Relaxed surfaces of Mn2AlSc3O8 (P4332)

Miller indices refer to the conventional cell with roughly a = 8.7 Å. A slab's termination, or an adsorbate's site, needn't be the most stable one. Unless it was free, the lattice is the bulk crystal's, which may come from another functional.

A (100) slab (8 Al, 16 Mn, 64 O and 24 Sc atoms), relaxed in r2SCAN+U:
112
Lattice="8.6803 0 0 0 8.6803 0 0 0 32.2553" pbc="T T F"
Mn 3.608 7.904 8.273
O 1.152 7.689 8.358
O 7.744 0.855 8.509
O 5.335 3.595 8.53
O 3.55 5.483 8.519
Sc 1.05 1.09 8.623
O 5.509 7.319 8.558
Sc 7.722 7.508 8.552
O 3.222 1.166 8.694
O 1.313 3.099 8.701
Sc 3.352 3.345 8.661
O 7.273 5.521 8.685
Al 5.413 5.395 8.792
Mn 6.514 2.207 9.44
Mn 2.041 6.337 9.635
O 1.344 1.108 10.64
O 5.45 5.548 10.641
O 7.555 7.47 10.597
O 3.329 7.823 10.643
O 5.212 1.037 10.715
Al 3.288 1.108 10.672
O 3.216 3.04 10.67
Sc 1.077 3.189 10.742
Sc 7.538 5.302 10.682
Sc 5.47 7.65 10.681
O 7.672 3.246 10.938
O 0.952 5.272 10.886
Mn 0.026 0.022 11.813
Mn 4.343 4.322 11.849
O 3.327 1.044 12.602
Sc 5.423 1.173 12.804
O 7.624 5.17 12.826
Sc 3.19 7.641 12.822
O 5.317 7.73 12.759
O 7.521 1.306 12.908
Al 7.608 3.238 12.873
O 0.863 3.304 12.861
O 5.668 3.226 12.971
Sc 1.002 5.393 12.982
O 3.135 5.542 12.994
O 1.123 7.507 13.094
Mn 2.187 2.156 13.95
Mn 6.521 6.502 13.954
O 7.584 3.168 14.826
O 5.544 1.201 14.928
O 3.041 7.58 14.928
Sc 7.661 1.075 14.983
O 1.177 5.66 15.042
Al 1.103 7.597 15.033
O 1.069 0.846 15.104
Sc 5.508 3.318 15.06
Sc 3.278 5.503 15.109
O 7.843 7.659 15.065
O 3.383 3.378 15.152
O 5.372 5.399 15.282
Mn 0.001 4.342 16.139
Mn 4.341 8.678 16.117
O 1.032 7.621 16.973
O 7.723 0.962 17.104
Sc 7.618 7.518 17.147
Sc 1.168 1.022 17.196
O 5.41 3.495 17.152
O 3.502 5.362 17.191
Al 5.443 5.423 17.222
O 5.517 7.36 17.213
O 1.204 3.139 17.327
Sc 3.321 3.265 17.272
O 7.381 5.44 17.328
O 3.244 1.172 17.429
Mn 6.527 2.184 18.305
Mn 2.181 6.518 18.301
O 5.463 5.513 19.161
O 1.328 1.114 19.284
O 3.18 3.034 19.347
O 7.475 7.478 19.261
Sc 5.343 7.627 19.274
O 5.204 1.036 19.394
Al 3.267 1.102 19.382
Sc 7.53 5.38 19.433
O 3.284 7.85 19.429
Sc 1.083 3.168 19.451
O 0.977 5.291 19.496
O 7.667 3.296 19.653
Mn 0.002 0.018 20.406
Mn 4.366 4.318 20.442
O 3.332 1.094 21.317
O 5.292 7.748 21.37
Sc 5.418 1.151 21.514
O 0.872 3.303 21.54
O 7.556 1.3 21.585
O 5.684 3.232 21.615
Al 7.628 3.232 21.583
O 7.67 5.197 21.612
Sc 1.13 5.37 21.574
O 1.11 7.472 21.615
Sc 3.198 7.719 21.573
O 3.215 5.55 21.658
Mn 6.381 6.683 22.62
Mn 2.174 2.133 22.815
Al 1.073 7.626 23.464
Sc 7.692 0.995 23.595
O 5.653 1.242 23.555
O 7.562 3.174 23.561
Sc 5.39 3.25 23.632
O 2.933 7.499 23.57
O 0.995 0.745 23.726
O 3.403 3.485 23.747
Sc 3.382 5.512 23.704
O 1.169 5.702 23.697
O 7.891 7.537 23.736
O 5.493 5.331 23.897
Mn 7.948 5.117 23.982

A (100) slab (8 Al, 16 Mn, 64 O and 24 Sc atoms), relaxed in r2SCAN+U with the first 58 atoms held:
112
Lattice="8.6803 0 0 0 8.6803 0 0 0 32.1432" pbc="T T F"
O 5.449 5.499 11.673
O 1.318 1.109 11.831
O 7.48 7.48 11.79
Sc 5.36 7.595 11.84
O 5.192 1.011 11.929
Al 3.255 1.085 11.906
O 3.181 3.022 11.882
Sc 7.53 5.36 11.906
Sc 1.085 3.189 11.971
O 0.97 5.31 12.021
O 3.279 7.828 11.98
O 7.669 3.279 12.138
Mn 0.003 0.003 12.993
Mn 4.343 4.337 12.988
O 3.329 1.061 13.843
Sc 5.425 1.151 14.01
O 7.619 5.192 14.001
O 5.31 7.711 13.96
O 7.521 1.318 14.099
O 5.658 3.232 14.15
O 0.852 3.329 14.052
Al 7.595 3.255 14.076
Sc 1.019 5.425 14.141
Sc 3.189 7.661 14.076
O 3.14 5.541 14.191
O 1.109 7.521 14.309
Mn 2.167 2.167 15.158
Mn 6.513 6.508 15.163
O 7.572 3.181 16.013
O 5.541 1.201 16.13
Sc 7.661 1.085 16.18
Sc 5.491 3.321 16.246
O 1.159 5.658 16.222
Al 1.085 7.595 16.246
O 3.022 7.572 16.172
O 1.061 0.852 16.32
Sc 3.255 5.491 16.311
O 7.828 7.669 16.269
O 3.371 3.371 16.361
O 5.351 5.402 16.479
Mn 8.678 4.343 17.328
Mn 4.337 8.678 17.333
O 1.011 7.619 18.183
O 7.711 0.97 18.3
O 5.402 3.488 18.342
Sc 1.151 1.019 18.416
O 3.488 5.351 18.392
Al 5.425 5.425 18.416
O 5.499 7.362 18.439
Sc 7.595 7.53 18.35
O 1.201 3.14 18.531
Sc 3.321 3.255 18.481
O 7.362 5.449 18.49
O 3.232 1.159 18.649
Mn 6.508 2.173 19.504
Mn 2.173 6.513 19.498
O 5.449 5.499 20.353
O 7.48 7.48 20.47
O 5.785 1.373 7.365
Sc 7.693 0.751 7.496
Sc 5.271 3.3 7.64
O 1.291 5.747 7.552
O 3.036 7.606 7.597
O 1.011 0.762 7.655
O 3.378 3.479 7.736
Sc 3.335 5.628 7.708
O 7.968 7.554 7.654
O 5.373 5.297 7.796
Al 1.216 7.564 7.818
Mn 4.408 0.098 8.494
Mn 0.299 4.671 8.816
O 7.696 0.953 9.54
Sc 1.174 1.048 9.673
O 5.399 3.447 9.661
O 3.508 5.381 9.737
Al 5.451 5.425 9.693
O 5.51 7.374 9.74
Sc 7.578 7.503 9.683
O 1.022 7.619 9.664
Sc 3.292 3.271 9.797
O 7.385 5.411 9.819
O 3.247 1.183 9.944
O 1.172 3.171 9.855
Mn 6.523 2.144 10.817
Mn 2.217 6.506 10.885
O 3.294 2.933 20.435
Al 3.24 1.073 20.548
Sc 5.384 7.588 20.535
O 5.159 1.019 20.641
O 1.324 1.142 20.583
Sc 1.185 3.277 20.608
Sc 7.519 5.359 20.576
O 0.911 5.363 20.722
O 3.268 7.837 20.684
O 7.77 3.273 20.866
Mn 8.648 8.605 21.813
Mn 4.084 4.205 21.86
O 2.113 3.781 22.406
O 5.325 7.823 22.65
O 3.235 1.045 22.738
Sc 5.42 1.193 22.651
O 7.413 1.298 22.678
Al 7.411 3.156 22.716
O 7.494 5.227 22.67
Sc 3.111 7.618 22.714
O 5.62 3.23 22.913
Sc 0.884 5.274 22.915
O 1.153 7.291 22.948
O 3.724 5.786 23.21
Mn 5.713 5.901 23.271
Mn 1.67 2.158 23.436
O 0.13 3.348 23.809

A (210) slab (12 Al, 24 Mn, 96 O and 36 Sc atoms), relaxed in r2SCAN+U:
168
Lattice="8.6803 0 0 0 19.4097 0 0 0 26.5387" pbc="T T F"
O 7.443 5.997 7.679
O 0.791 10.997 7.847
O 5.606 11.446 7.842
O 2.791 16.062 7.785
O 4.929 1.352 7.92
O 1.574 1.41 7.968
Sc 7.421 10.904 8.012
O 8.112 16.007 8.038
O 3.569 6.239 8.098
Sc 5.675 6.266 8.144
Al 1.202 15.844 8.306
Al 3.25 1.257 8.469
Mn 0.724 19.145 8.507
Mn 1.889 12.41 8.615
Mn 6.156 2.734 8.713
O 7.646 9.135 8.768
Sc 1.019 9.253 8.933
O 5.561 14.196 8.933
Sc 7.495 14.198 8.944
O 1.232 4.343 9.027
Sc 3.21 4.533 9.028
O 1.009 14.187 8.997
Sc 5.368 18.984 8.975
O 5.343 4.481 9.144
O 3.048 9.21 9.08
O 3.323 19.027 9.087
O 7.495 18.982 9.071
Mn 8.629 5.913 9.221
Mn 4.144 15.6 9.169
O 7.492 12.235 9.625
Sc 5.274 12.279 9.556
Sc 1.008 2.548 9.704
O 3.183 2.488 9.754
Sc 3.281 7.372 9.807
O 1.046 16.911 9.819
Sc 7.593 17.005 9.814
O 5.519 17.166 9.879
O 7.628 2.228 9.973
O 5.418 7.059 9.997
O 1.177 7.424 10.005
O 3.235 12.22 10.082
Mn 6.503 8.782 10.383
O 0.829 0.523 10.739
O 7.7 15.138 10.748
Mn 2.226 18.348 10.652
O 5.65 0.417 10.805
O 3.501 5.406 10.812
O 1.105 9.994 10.844
Sc 3.237 10.231 10.833
O 5.319 10.406 10.821
Al 7.576 0.479 10.85
O 7.343 5.255 10.899
Al 5.405 5.359 10.917
Sc 1.122 14.99 10.989
O 3.186 14.917 11.052
Mn 8.669 11.685 11.281
Mn 4.362 1.975 11.409
O 7.574 18.13 11.621
O 0.957 3.224 11.749
Al 1.131 8.253 11.743
O 3.04 8.324 11.716
O 5.174 13.084 11.721
Sc 7.538 3.392 11.783
O 7.881 8.268 11.846
Al 3.277 13.115 11.801
O 5.443 3.652 11.855
O 1.315 13.172 11.869
Sc 5.518 17.935 11.92
O 3.451 17.865 12.091
Mn 2.178 4.852 12.282
Mn 6.492 14.506 12.355
O 7.629 1.4 12.515
O 5.519 6.192 12.649
Sc 7.637 6.371 12.603
O 3.352 11.368 12.625
Sc 1.052 1.37 12.724
O 1.053 6.526 12.685
Sc 5.46 11.313 12.664
O 1.226 15.862 12.845
O 3.155 1.379 12.933
Sc 3.367 15.901 12.884
O 7.55 11.271 12.96
O 5.446 16.178 12.999
Mn 4.309 7.78 13.226
Mn 8.649 17.453 13.312
O 1.106 9.055 13.54
O 7.495 4.444 13.606
O 3.21 13.962 13.579
Sc 7.707 9.331 13.655
O 5.566 9.37 13.694
Sc 5.392 4.453 13.814
Sc 1.12 13.92 13.875
O 7.692 13.864 13.914
O 5.393 18.707 13.854
Sc 3.297 18.862 13.936
O 1.179 19.04 13.89
O 3.289 4.423 14.024
Mn 2.152 10.726 14.183
Mn 6.518 0.971 14.257
O 7.791 7.367 14.448
Sc 1.178 7.298 14.619
O 1.103 2.171 14.683
O 5.655 12.061 14.67
Al 7.617 12.118 14.738
O 3.541 16.965 14.693
Sc 3.198 2.431 14.755
O 5.298 2.599 14.789
O 0.833 12.148 14.818
O 7.38 16.908 14.823
Al 5.471 16.979 14.796
O 3.234 7.102 14.918
Mn 0.022 3.848 15.13
Mn 4.329 13.548 15.258
Sc 5.462 10.243 15.55
O 7.526 10.315 15.487
Al 1.065 0.464 15.622
O 3.002 0.568 15.64
O 7.841 0.417 15.726
Al 3.236 5.344 15.688
O 1.31 5.406 15.733
O 0.979 14.827 15.718
Sc 7.577 15.002 15.706
O 5.445 15.239 15.695
O 5.169 5.3 15.799
O 3.36 10.095 15.791
Mn 6.566 6.885 15.886
Mn 2.162 16.451 16.155
O 7.575 13.013 16.457
O 5.517 17.809 16.533
O 1.077 18.174 16.542
O 3.288 3.595 16.566
O 1.179 8.066 16.66
Sc 3.252 8.228 16.725
O 5.386 8.322 16.72
Sc 7.621 17.86 16.732
Sc 5.348 3.274 16.834
O 7.523 3.335 16.785
O 3.151 12.998 16.913
Sc 0.934 12.953 16.983
Mn 4.289 19.32 17.318
O 1.002 1.342 17.395
Mn 8.484 9.632 17.369
Sc 7.55 1.29 17.511
O 5.573 1.48 17.511
O 7.663 6.205 17.452
O 3.154 6.251 17.468
O 5.349 11.046 17.542
O 7.388 16.022 17.459
Sc 1.027 6.249 17.564
O 1.221 11.037 17.606
Sc 3.155 11.034 17.595
Sc 5.359 15.979 17.606
Mn 1.816 3.088 17.826
O 3.305 16.097 17.771
Mn 6.23 12.823 17.924
Mn 5.064 6.088 18.032
Al 7.59 4.566 18.07
Al 5.542 9.388 18.233
Sc 1.335 18.967 18.395
O 7.909 18.994 18.441
O 3.772 9.226 18.5
Sc 3.081 14.329 18.527
O 5.914 4.413 18.571
O 0.589 4.471 18.619
O 1.265 13.786 18.697
O 5.131 14.235 18.692
O 7.131 9.171 18.754
O 3.103 19.236 18.86
